Relaxed structures from a DFT study of Ru(CH3C(CH2)CC(CH2)CH3) adsorbed on Ru(10-11)

They can include metastable forms and reference structures, such as a clean host or a free molecule. Learned potentials proposed many of the starting structures, and made any amorphous part.

A slab (C7H10Ru57), relaxed in rev-vdW-DF2 with the first 28 atoms held:
74
Lattice="9.7555 0 0 -4.8777 9.4871 0 0 0 25" pbc="T T F"
Ru 3.493 0 6
Ru 8.371 1.355 6
Ru 3.493 2.711 6
Ru -1.385 4.066 6
Ru 3.493 5.421 6
Ru -1.385 6.777 6
Ru 3.493 8.132 6
Ru 0.866 0 6.343
Ru 5.743 1.355 6.343
Ru 0.866 2.711 6.343
Ru 5.744 4.066 6.343
Ru 0.866 5.421 6.343
Ru 5.744 6.777 6.343
Ru 0.866 8.132 6.343
Ru 7.241 0 8.058
Ru 2.363 1.355 8.058
Ru 7.241 2.711 8.058
Ru 2.363 4.066 8.058
Ru -2.515 5.421 8.058
Ru 2.363 6.777 8.058
Ru -2.515 8.132 8.058
Ru 4.614 0 8.401
Ru -0.264 1.355 8.401
Ru 4.614 2.711 8.401
Ru -0.264 4.066 8.401
Ru 4.614 5.421 8.401
Ru -0.264 6.777 8.401
Ru 4.614 8.132 8.401
Ru 1.228 0 10.142
Ru 6.103 1.358 10.147
Ru 1.216 2.71 10.14
Ru 1.232 5.433 10.129
Ru 6.102 6.782 10.147
Ru 6.087 4.074 10.159
Ru 1.236 8.133 10.174
Ru 3.507 1.358 10.489
Ru -1.401 2.732 10.463
Ru 3.478 4.061 10.493
Ru -1.405 5.417 10.481
Ru 3.487 6.772 10.462
Ru -1.406 8.139 10.483
Ru 3.478 9.485 10.49
Ru 0.138 1.355 12.136
Ru 0.138 4.074 12.134
Ru 4.961 5.443 12.146
Ru 5.034 8.128 12.148
Ru 4.994 2.719 12.193
Ru 0.096 6.772 12.178
Ru 0.164 9.466 12.233
Ru 2.319 2.73 12.408
Ru 7.238 4.109 12.421
Ru 2.314 5.441 12.42
Ru 2.361 0.101 12.464
Ru 7.286 1.421 12.456
Ru -2.545 6.672 12.476
Ru 2.381 8.163 12.515
Ru -1.289 8.159 13.976
C 1.227 9.18 14.037
H 5.036 2.291 14.146
C 6.182 2.257 14.168
C 6.75 0.949 14.482
H 6.578 3.109 14.744
H 1.685 6.478 14.726
C 0.569 8.317 15.068
H 3.563 9.479 15.437
C 7.782 0.859 15.584
H 8.408 1.764 15.618
C 1.221 7.043 15.554
H 4.152 0.438 15.829
C -0.503 8.851 15.851
H 0.5 6.384 16.061
H 2.023 7.293 16.272
H 7.274 0.753 16.56
H -0.811 8.332 16.763

A slab (C7H10Ru57), relaxed in rev-vdW-DF2 with the first 28 atoms held:
74
Lattice="9.7555 0 0 -4.8777 9.4871 0 0 0 25" pbc="T T F"
Ru 3.493 0 6
Ru 8.371 1.355 6
Ru 3.493 2.711 6
Ru -1.385 4.066 6
Ru 3.493 5.421 6
Ru -1.385 6.777 6
Ru 3.493 8.132 6
Ru 0.866 0 6.343
Ru 5.743 1.355 6.343
Ru 0.866 2.711 6.343
Ru 5.744 4.066 6.343
Ru 0.866 5.421 6.343
Ru 5.744 6.777 6.343
Ru 0.866 8.132 6.343
Ru 7.241 0 8.058
Ru 2.363 1.355 8.058
Ru 7.241 2.711 8.058
Ru 2.363 4.066 8.058
Ru -2.515 5.421 8.058
Ru 2.363 6.777 8.058
Ru -2.515 8.132 8.058
Ru 4.614 0 8.401
Ru -0.264 1.355 8.401
Ru 4.614 2.711 8.401
Ru -0.264 4.066 8.401
Ru 4.614 5.421 8.401
Ru -0.264 6.777 8.401
Ru 4.614 8.132 8.401
Ru 1.216 0.006 10.144
Ru 6.092 1.365 10.138
Ru 1.238 2.711 10.112
Ru 1.218 5.428 10.14
Ru 1.23 8.139 10.116
Ru 6.105 4.056 10.175
Ru 6.113 6.782 10.155
Ru 3.473 1.362 10.475
Ru -1.382 2.688 10.461
Ru 3.488 4.09 10.498
Ru -1.417 5.406 10.484
Ru 3.516 6.78 10.513
Ru -1.398 8.138 10.467
Ru 3.487 9.482 10.499
Ru 4.99 0.001 12.124
Ru 4.988 2.677 12.137
Ru 0.117 1.397 12.151
Ru 0.091 4.004 12.177
Ru 5.004 5.391 12.208
Ru 0.086 6.849 12.198
Ru 4.956 8.151 12.205
Ru 2.378 0.043 12.436
Ru 7.187 1.353 12.412
Ru 2.336 2.752 12.401
Ru 2.286 5.421 12.438
Ru 2.294 8.145 12.41
Ru -2.47 6.843 12.51
Ru 7.263 3.982 12.569
Ru -0.867 5.36 13.93
C 5.793 6.794 13.963
C -3.909 9.284 14.124
C 5.481 5.424 14.363
C 5.141 8.025 14.37
H -2.793 9.253 14.394
C 6.7 4.566 14.544
H 0.507 0.677 14.596
H 3.347 5.431 14.906
H 3.101 7.456 14.94
H 6.491 3.607 15.045
H 4.211 3.922 15.231
C 4.311 5.018 15.244
H -2.31 5.09 15.254
C 3.927 8.104 15.272
H 3.55 9.137 15.299
H 4.474 5.336 16.292
H 4.19 7.81 16.303

A slab (C7H10Ru57), relaxed in rev-vdW-DF2 with the first 28 atoms held:
74
Lattice="9.7555 0 0 -4.8777 9.4871 0 0 0 25" pbc="T T F"
Ru 3.493 0 6
Ru 8.371 1.355 6
Ru 3.493 2.711 6
Ru -1.385 4.066 6
Ru 3.493 5.421 6
Ru -1.385 6.777 6
Ru 3.493 8.132 6
Ru 0.866 0 6.343
Ru 5.743 1.355 6.343
Ru 0.866 2.711 6.343
Ru 5.744 4.066 6.343
Ru 0.866 5.421 6.343
Ru 5.744 6.777 6.343
Ru 0.866 8.132 6.343
Ru 7.241 0 8.058
Ru 2.363 1.355 8.058
Ru 7.241 2.711 8.058
Ru 2.363 4.066 8.058
Ru -2.515 5.421 8.058
Ru 2.363 6.777 8.058
Ru -2.515 8.132 8.058
Ru 4.614 0 8.401
Ru -0.264 1.355 8.401
Ru 4.614 2.711 8.401
Ru -0.264 4.066 8.401
Ru 4.614 5.421 8.401
Ru -0.264 6.777 8.401
Ru 4.614 8.132 8.401
Ru 1.208 0 10.146
Ru 6.094 1.377 10.143
Ru 1.254 2.694 10.111
Ru 6.103 4.074 10.15
Ru 1.234 8.151 10.122
Ru 1.226 5.426 10.155
Ru 6.1 6.775 10.165
Ru 8.344 -0.001 10.486
Ru 3.487 1.358 10.478
Ru 8.35 2.704 10.451
Ru 3.459 4.065 10.511
Ru -1.411 5.427 10.486
Ru 3.457 6.756 10.514
Ru -1.417 8.145 10.469
Ru 5.003 0.022 12.118
Ru 0.152 1.347 12.121
Ru 0.084 3.928 12.12
Ru 5.008 8.123 12.142
Ru 5.023 2.734 12.208
Ru 5.008 5.461 12.164
Ru 0.105 6.946 12.165
Ru 7.244 1.352 12.409
Ru 2.354 8.188 12.427
Ru -2.548 9.463 12.423
Ru 2.318 2.652 12.534
Ru 7.288 4.043 12.526
Ru -2.479 6.839 12.499
Ru 2.293 5.451 12.6
Ru -0.565 5.37 13.82
C 5.207 4.071 13.934
C 2.699 3.959 14.043
H 4.987 5.216 14.023
C 3.992 3.3 14.255
H 6.071 3.901 14.611
C 1.986 4.809 14.953
H 4.991 1.681 15.295
H 3.214 1.618 15.389
C 4.081 2.292 15.385
H 0.268 3.544 15.364
C 0.601 4.595 15.369
H 3.743 6.045 15.408
C 2.783 5.745 15.844
H 2.206 6.662 16.04
H 0.336 5.124 16.299
H 4.113 2.825 16.354
H 2.971 5.259 16.819

A slab (C7H10Ru57), relaxed in rev-vdW-DF2 with the first 28 atoms held:
74
Lattice="9.7555 0 0 -4.8777 9.4871 0 0 0 25" pbc="T T F"
Ru 3.493 0 6
Ru 8.371 1.355 6
Ru 3.493 2.711 6
Ru -1.385 4.066 6
Ru 3.493 5.421 6
Ru -1.385 6.777 6
Ru 3.493 8.132 6
Ru 0.866 0 6.343
Ru 5.743 1.355 6.343
Ru 0.866 2.711 6.343
Ru 5.744 4.066 6.343
Ru 0.866 5.421 6.343
Ru 5.744 6.777 6.343
Ru 0.866 8.132 6.343
Ru 7.241 0 8.058
Ru 2.363 1.355 8.058
Ru 7.241 2.711 8.058
Ru 2.363 4.066 8.058
Ru -2.515 5.421 8.058
Ru 2.363 6.777 8.058
Ru -2.515 8.132 8.058
Ru 4.614 0 8.401
Ru -0.264 1.355 8.401
Ru 4.614 2.711 8.401
Ru -0.264 4.066 8.401
Ru 4.614 5.421 8.401
Ru -0.264 6.777 8.401
Ru 4.614 8.132 8.401
Ru 1.233 0.004 10.143
Ru 1.221 2.722 10.13
Ru 6.091 4.064 10.148
Ru 1.204 5.418 10.147
Ru 6.095 6.787 10.136
Ru 6.101 1.359 10.172
Ru 1.219 8.147 10.154
Ru 3.493 1.368 10.493
Ru 8.356 2.715 10.477
Ru 3.474 4.075 10.49
Ru -1.407 5.424 10.48
Ru 3.471 6.77 10.482
Ru -1.367 8.152 10.476
Ru 3.468 9.479 10.482
Ru 0.177 1.345 12.132
Ru 0.096 4.048 12.137
Ru 5.003 5.429 12.142
Ru 5.012 8.136 12.136
Ru 0.115 6.77 12.164
Ru 5.028 0 12.28
Ru 5.017 2.75 12.267
Ru 7.234 4.12 12.414
Ru 2.332 5.386 12.425
Ru -2.559 6.77 12.403
Ru 7.308 1.399 12.465
Ru 2.313 2.817 12.471
Ru 2.419 8.108 12.476
Ru -2.533 9.349 12.462
Ru 3.507 1.441 13.931
C 1.328 9.484 14.038
H 0.067 7.005 14.112
C 1.222 6.984 14.09
C 5.466 2.346 14.417
C 6.571 1.349 14.484
H 1.559 6.08 14.63
C 1.838 8.233 14.556
H 5.778 3.349 14.757
H 8.613 1.178 15.272
H 4.626 2.133 15.25
C 7.659 1.673 15.494
H 7.846 2.758 15.48
H 3.774 8.659 15.479
C 2.854 8.097 15.672
H 3.132 7.04 15.791
H 7.35 1.397 16.519
H 2.428 8.446 16.628

A slab (C7H10Ru57), relaxed in rev-vdW-DF2 with the first 28 atoms held:
74
Lattice="9.7555 0 0 -4.8777 9.4871 0 0 0 25" pbc="T T F"
Ru 3.493 0 6
Ru 8.371 1.355 6
Ru 3.493 2.711 6
Ru -1.385 4.066 6
Ru 3.493 5.421 6
Ru -1.385 6.777 6
Ru 3.493 8.132 6
Ru 0.866 0 6.343
Ru 5.743 1.355 6.343
Ru 0.866 2.711 6.343
Ru 5.744 4.066 6.343
Ru 0.866 5.421 6.343
Ru 5.744 6.777 6.343
Ru 0.866 8.132 6.343
Ru 7.241 0 8.058
Ru 2.363 1.355 8.058
Ru 7.241 2.711 8.058
Ru 2.363 4.066 8.058
Ru -2.515 5.421 8.058
Ru 2.363 6.777 8.058
Ru -2.515 8.132 8.058
Ru 4.614 0 8.401
Ru -0.264 1.355 8.401
Ru 4.614 2.711 8.401
Ru -0.264 4.066 8.401
Ru 4.614 5.421 8.401
Ru -0.264 6.777 8.401
Ru 4.614 8.132 8.401
Ru 1.235 0.015 10.15
Ru 6.117 1.355 10.128
Ru 1.227 2.723 10.117
Ru 6.118 6.769 10.127
Ru 6.101 4.068 10.172
Ru 1.213 5.433 10.15
Ru 1.226 8.147 10.163
Ru 3.498 1.382 10.487
Ru 8.338 2.708 10.481
Ru 3.484 4.078 10.483
Ru -1.407 5.418 10.495
Ru 3.472 6.794 10.486
Ru -1.409 8.134 10.483
Ru 3.493 9.464 10.468
Ru 0.132 4.078 12.136
Ru 5.001 5.457 12.136
Ru 0.125 6.784 12.146
Ru 0.137 9.481 12.136
Ru 0.114 1.331 12.156
Ru 4.954 2.757 12.174
Ru 5.024 8.13 12.187
Ru 2.371 0.011 12.437
Ru 2.31 2.725 12.39
Ru 2.331 5.436 12.411
Ru -2.539 6.798 12.42
Ru 7.207 1.397 12.536
Ru 2.403 8.123 12.513
Ru 7.266 4.083 12.564
Ru 8.719 0.064 14.009
C 7.39 2.602 14.168
C 4.963 3.154 14.268
H 0.292 3.463 14.499
C 6.368 3.525 14.558
H 4.238 3.907 14.613
H 4.693 2.154 14.656
C 8.465 2.061 15.035
C -0.054 2.86 15.36
H 5.915 5.371 15.58
H 0.78 2.218 15.682
C 6.613 4.525 15.671
H -2.119 4.924 15.659
C 8.155 0.952 15.877
H 7.115 0.619 15.982
H -0.281 3.565 16.18
H 8.807 0.739 16.73
H 6.434 4.044 16.651
